Relaxed surfaces of InN2Ga (P-4m2)

Miller indices refer to the conventional cell with roughly a = 3.3 Å, c = 23.8 Å. A slab's termination, or an adsorbate's site, needn't be the most stable one. Unless it was free, the lattice is the bulk crystal's, which may come from another functional.

A (100) slab (20 Ga, 20 In and 40 N atoms), relaxed in r2SCAN with the first 40 atoms held:
80
Lattice="3.3427 0 0 0 23.9182 0 0 0 26.0394" pbc="T T F"
In 0 0 10.513
N 1.671 1.333 10.513
In 0 5.331 10.513
N 1.671 6.674 10.513
Ga 0 9.842 10.513
N 1.671 10.901 10.513
Ga 0 14.076 10.513
N 1.671 15.133 10.513
In 0 18.587 10.513
N 1.671 19.919 10.513
In 1.671 2.666 12.184
N 0 3.999 12.184
Ga 1.671 7.724 12.184
N 0 8.785 12.184
Ga 1.671 11.959 12.184
N 0 13.017 12.184
Ga 1.671 16.194 12.184
N 0 17.244 12.184
In 1.671 21.252 12.184
N 0 22.585 12.184
In 0 0 13.855
N 1.671 1.333 13.855
In 0 5.331 13.855
N 1.671 6.674 13.855
Ga 0 9.842 13.855
N 1.671 10.901 13.855
Ga 0 14.076 13.855
N 1.671 15.133 13.855
In 0 18.587 13.855
N 1.671 19.919 13.855
In 1.671 2.666 15.527
N 0 3.999 15.527
Ga 1.671 7.724 15.527
N 0 8.785 15.527
Ga 1.671 11.959 15.527
N 0 13.017 15.527
Ga 1.671 16.194 15.527
N 0 17.244 15.527
In 1.671 21.252 15.527
N 0 22.585 15.527
N 1.671 1.338 6.997
N 1.671 19.917 6.991
N 1.671 6.708 7.202
N 1.671 15.104 7.248
In 0 18.755 7.23
In 0 0.177 7.256
In 0 5.54 7.306
N 1.671 10.867 7.263
Ga 0 10.052 7.463
Ga 0 14.298 7.456
In 1.671 2.635 8.71
In 1.671 21.218 8.705
N 0 3.978 8.767
Ga 1.671 7.72 8.848
Ga 1.671 16.231 8.84
N 0 17.263 8.786
N 0 22.569 8.76
N 0 8.749 8.89
Ga 1.671 11.972 8.861
N 0 12.99 8.884
N 1.671 6.602 17.155
Ga 0 9.861 17.173
N 1.671 10.875 17.157
Ga 0 14.096 17.175
N 1.671 15.113 17.163
N 1.671 1.327 17.282
In 0 5.281 17.303
In 0 18.589 17.307
N 1.671 19.924 17.288
In 0 23.899 17.324
Ga 1.671 7.936 18.546
Ga 1.671 12.186 18.583
Ga 1.671 16.378 18.637
In 1.671 2.852 18.788
N 0 8.745 18.767
N 0 12.991 18.778
In 1.671 21.452 18.794
N 0 17.168 18.942
N 0 4.014 19.036
N 0 22.608 19.045

A (1 1 10) slab (35 Ga, 35 In and 70 N atoms), relaxed in r2SCAN with the first 58 atoms held:
140
Lattice="4.7273 0 0 0 33.6267 0 0 0 25.4033" pbc="T T F"
Ga 0 6.534 10.634
In 0 9.898 10.635
N 3.545 4.949 10.73
N 3.545 11.676 10.731
Ga 0 3.367 10.827
In 0 13.455 10.827
N 3.545 1.783 10.924
N 3.545 15.234 10.924
Ga 0 0.199 11.02
In 0 17.013 11.02
N 3.545 18.792 11.117
N 3.545 32.243 11.117
In 0 20.571 11.213
Ga 0 30.659 11.214
N 3.545 22.349 11.31
N 3.545 29.076 11.311
In 0 24.128 11.405
Ga 0 27.491 11.406
N 3.545 25.913 11.508
N 1.182 6.451 12.214
Ga 2.364 4.873 12.316
In 2.364 8.236 12.317
N 1.182 3.288 12.411
N 1.182 10.015 12.412
Ga 2.364 1.705 12.508
In 2.364 11.793 12.509
N 1.182 0.121 12.605
N 1.182 13.572 12.605
In 2.364 15.351 12.702
Ga 2.364 32.165 12.702
N 1.182 17.13 12.798
N 1.182 30.581 12.798
In 2.364 18.909 12.895
Ga 2.364 28.997 12.895
N 1.182 20.688 12.991
N 1.182 27.415 12.992
In 2.364 22.466 13.087
Ga 2.364 25.83 13.088
N 1.182 24.252 13.19
N 3.545 4.789 13.895
Ga 0 3.211 13.997
In 0 6.575 13.998
N 3.545 1.626 14.092
N 3.545 8.353 14.094
Ga 0 0.044 14.19
In 0 10.132 14.19
N 3.545 11.911 14.286
N 3.545 32.087 14.286
In 0 13.69 14.383
Ga 0 30.503 14.383
N 3.545 15.469 14.479
N 3.545 28.92 14.48
In 0 17.248 14.576
Ga 0 27.336 14.576
N 3.545 19.027 14.672
N 3.545 25.753 14.674
In 0 20.805 14.768
Ga 0 24.168 14.769
N 3.764 11.451 7.24
N 3.565 15.177 7.25
N 3.637 8.181 7.446
In 4.55 13.361 7.381
N 3.529 18.784 7.433
In 4.537 16.986 7.536
N 3.608 4.971 7.625
Ga 4.547 9.797 7.576
N 3.504 22.334 7.609
Ga 4.517 6.576 7.742
In 4.54 20.559 7.727
N 3.59 1.798 7.812
N 3.474 25.831 7.783
Ga 4.507 3.389 7.935
In 4.548 24.082 7.91
N 3.567 32.29 8.004
Ga 4.504 0.233 8.133
In 4.56 27.539 8.121
N 3.411 29.233 8.096
Ga 4.469 30.725 8.32
Ga 2.376 8.164 8.928
N 1.268 9.767 8.86
In 2.372 11.601 8.888
N 1.227 6.573 9.043
N 1.228 13.404 9.013
Ga 2.36 4.977 9.112
In 2.379 15.201 9.074
N 1.215 3.393 9.238
N 1.194 16.982 9.19
Ga 2.357 1.806 9.309
In 2.372 18.769 9.268
N 1.208 0.23 9.437
N 1.185 20.545 9.388
In 2.377 22.318 9.463
Ga 2.343 32.271 9.503
N 1.175 24.079 9.582
N 1.179 30.698 9.626
In 2.386 25.829 9.661
Ga 2.343 29.119 9.706
N 1.164 27.572 9.807
N 3.558 8.106 10.545
N 3.558 22.597 14.858
N 1.164 3.131 15.596
Ga 2.343 1.584 15.698
In 2.386 4.873 15.743
N 1.179 0.004 15.777
N 1.175 6.624 15.822
In 2.377 8.385 15.941
Ga 2.343 32.058 15.901
N 1.185 10.157 16.016
N 1.208 30.472 15.966
In 2.372 11.934 16.135
Ga 2.357 28.897 16.095
N 1.194 13.72 16.213
N 1.215 27.31 16.165
In 2.379 15.502 16.329
Ga 2.36 25.726 16.291
N 1.228 17.299 16.391
N 1.227 24.13 16.36
In 2.372 19.102 16.515
N 1.268 20.936 16.543
Ga 2.376 22.538 16.476
Ga 4.469 33.605 17.083
N 3.411 1.47 17.307
In 4.56 3.164 17.283
Ga 4.504 30.469 17.27
N 3.567 32.039 17.4
In 4.548 6.62 17.493
Ga 4.507 27.314 17.468
N 3.474 4.872 17.62
N 3.59 28.905 17.591
In 4.54 10.143 17.676
Ga 4.517 24.127 17.661
N 3.504 8.368 17.794
Ga 4.547 20.905 17.828
N 3.608 25.732 17.778
In 4.537 13.717 17.867
N 3.529 11.918 17.97
In 4.55 17.341 18.022
N 3.637 22.522 17.957
N 3.565 15.526 18.153
N 3.764 19.252 18.163

A (201) slab (35 Ga, 35 In and 70 N atoms), relaxed in r2SCAN with the first 52 atoms held:
140
Lattice="3.3427 0 0 0 47.953 0 0 0 25.918" pbc="T T F"
In 1.671 26.17 10.876
N 0 27.5 10.969
In 0 4.852 11.062
N 1.671 6.192 11.156
Ga 1.671 31.216 11.229
N 0 32.274 11.303
Ga 0 9.352 11.376
N 1.671 10.408 11.45
Ga 1.671 35.441 11.524
N 0 36.496 11.598
Ga 0 13.576 11.672
N 1.671 14.63 11.745
Ga 1.671 39.665 11.819
N 0 40.713 11.892
In 0 18.076 11.986
N 1.671 19.404 12.079
In 1.671 44.711 12.172
N 0 46.041 12.265
In 0 23.394 12.358
In 1.671 2.077 12.544
N 1.671 24.724 12.451
N 0 3.407 12.636
In 0 28.712 12.729
N 1.671 30.052 12.823
Ga 1.671 7.123 12.896
N 0 8.181 12.97
Ga 0 33.212 13.044
N 1.671 34.268 13.118
Ga 1.671 11.347 13.191
N 0 12.403 13.265
Ga 0 37.436 13.339
N 1.671 38.49 13.413
Ga 1.671 15.572 13.486
N 0 16.62 13.56
In 0 41.936 13.653
N 1.671 43.264 13.746
In 1.671 20.618 13.839
N 0 21.947 13.932
In 0 47.254 14.025
N 1.671 0.631 14.118
In 1.671 25.937 14.211
N 0 27.267 14.304
In 0 4.619 14.397
N 1.671 5.959 14.49
Ga 1.671 30.983 14.563
N 0 32.041 14.637
Ga 0 9.119 14.711
N 1.671 10.175 14.785
Ga 1.671 35.208 14.859
N 0 36.263 14.932
Ga 0 13.343 15.006
N 1.671 14.397 15.08
N 0 22.493 7.019
N 1.671 1.209 7.198
In 1.671 21.346 7.182
In 0 0.052 7.364
N 0 27.812 7.447
In 1.671 26.643 7.608
N 1.671 6.508 7.836
In 0 5.338 7.85
N 0 32.464 8.062
N 1.671 10.607 8.198
Ga 1.671 31.642 8.227
Ga 0 9.773 8.344
N 0 36.703 8.346
N 1.671 14.842 8.472
N 1.671 19.624 8.505
Ga 1.671 35.878 8.489
N 0 40.892 8.464
Ga 0 14 8.629
In 0 18.366 8.665
Ga 1.671 40.06 8.72
N 0 46.309 8.708
In 0 23.683 8.835
In 1.671 45.032 8.849
In 1.671 2.357 9.03
N 1.671 24.994 8.988
N 0 3.671 9.194
In 0 28.915 9.299
N 1.671 30.216 9.523
Ga 1.671 7.358 9.575
N 0 8.38 9.68
Ga 0 33.46 9.737
N 1.671 34.473 9.817
Ga 1.671 11.583 9.879
N 0 12.611 9.962
Ga 0 37.682 10.03
N 1.671 38.708 10.1
Ga 1.671 15.814 10.163
N 0 16.88 10.153
In 0 42.148 10.227
N 1.671 43.525 10.293
In 1.671 20.884 10.498
N 0 22.211 10.479
N 1.671 0.905 10.684
In 0 47.52 10.683
Ga 1.671 39.518 15.127
In 0 17.91 15.349
N 0 40.538 15.262
N 1.671 19.208 15.456
N 0 45.796 15.635
In 1.671 44.414 15.651
In 0 23.088 15.848
N 1.671 24.461 15.838
In 1.671 1.796 16.024
N 0 3.144 16.034
N 1.671 29.744 16.105
Ga 1.671 6.885 16.229
In 0 28.416 16.174
N 0 7.913 16.251
Ga 0 33.005 16.361
N 1.671 34.015 16.41
Ga 1.671 11.134 16.513
N 0 12.146 16.552
Ga 0 37.268 16.629
N 1.671 38.269 16.662
Ga 1.671 15.398 16.817
N 0 16.402 16.926
In 0 41.785 17.214
N 1.671 43.035 17.186
N 0 21.652 17.343
In 0 47.178 17.27
In 1.671 20.41 17.447
In 1.671 25.871 17.454
N 1.671 0.374 17.618
In 0 4.597 17.61
Ga 1.671 30.98 17.587
N 1.671 5.756 17.792
Ga 0 9.116 17.768
N 0 27.016 17.794
N 0 31.768 17.862
Ga 1.671 35.256 17.908
N 1.671 9.91 18.021
Ga 0 13.367 18.066
N 0 36.041 18.147
Ga 1.671 39.401 18.244
N 1.671 14.147 18.32
In 0 17.759 18.619
N 0 40.125 18.615
N 1.671 18.871 18.951

A (101) slab (20 Ga, 20 In and 40 N atoms), relaxed in r2SCAN with the first 33 atoms held:
80
Lattice="3.3427 0 0 0 24.1506 0 0 0 28.3135" pbc="T T F"
N 1.671 6.147 11.404
Ga 0 9.285 11.843
In 1.671 20.816 11.767
N 1.671 10.333 11.989
N 0 22.136 11.951
Ga 0 13.478 12.429
In 1.671 1.947 12.505
N 1.671 14.525 12.575
N 0 3.267 12.689
In 0 17.945 13.053
Ga 1.671 6.956 13.205
N 1.671 19.265 13.237
N 0 8.006 13.352
Ga 1.671 11.15 13.791
In 0 23.225 13.791
N 0 12.198 13.937
N 1.671 0.395 13.976
Ga 1.671 15.344 14.377
In 0 4.355 14.529
N 0 16.384 14.523
N 1.671 5.684 14.715
In 1.671 20.353 15.077
Ga 0 8.822 15.153
N 1.671 9.871 15.3
N 0 21.674 15.262
Ga 0 13.015 15.739
In 1.671 1.484 15.815
N 1.671 14.062 15.886
N 0 2.804 16
In 0 17.483 16.364
Ga 1.671 6.493 16.515
N 1.671 18.802 16.548
N 0 7.544 16.662
N 1.671 1.443 7.111
In 0 0.27 7.227
In 0 5.515 8.046
N 1.671 6.684 8.116
In 1.671 21.328 8.184
N 0 22.643 8.457
Ga 0 9.913 8.847
N 1.671 10.757 8.759
In 1.671 2.449 9.023
N 0 3.755 9.262
N 1.671 14.962 9.324
Ga 0 14.109 9.421
N 1.671 19.77 9.738
In 0 18.498 9.787
Ga 1.671 7.416 9.909
N 0 8.432 10.082
In 0 23.699 10.436
Ga 1.671 11.613 10.503
N 1.671 0.892 10.584
N 0 12.635 10.656
Ga 1.671 15.815 11.075
N 0 16.885 11.134
In 0 4.802 11.201
Ga 1.671 10.713 17.044
N 0 11.731 17.182
In 0 22.695 17.236
N 1.671 24.063 17.342
Ga 1.671 14.952 17.659
In 0 3.828 17.946
N 0 15.94 17.851
N 1.671 5.159 17.971
Ga 0 8.413 18.43
N 1.671 9.418 18.527
In 1.671 19.849 18.57
N 0 21.115 18.57
In 1.671 1.206 19.048
Ga 0 12.597 18.968
N 1.671 13.581 19.083
N 0 2.324 19.468
Ga 1.671 6.308 19.524
N 0 7.081 19.846
N 1.671 18.202 19.833
In 0 16.987 19.891
Ga 1.671 10.524 20.122
N 0 11.288 20.414
Ga 1.671 14.554 20.77
N 0 15.249 21.188
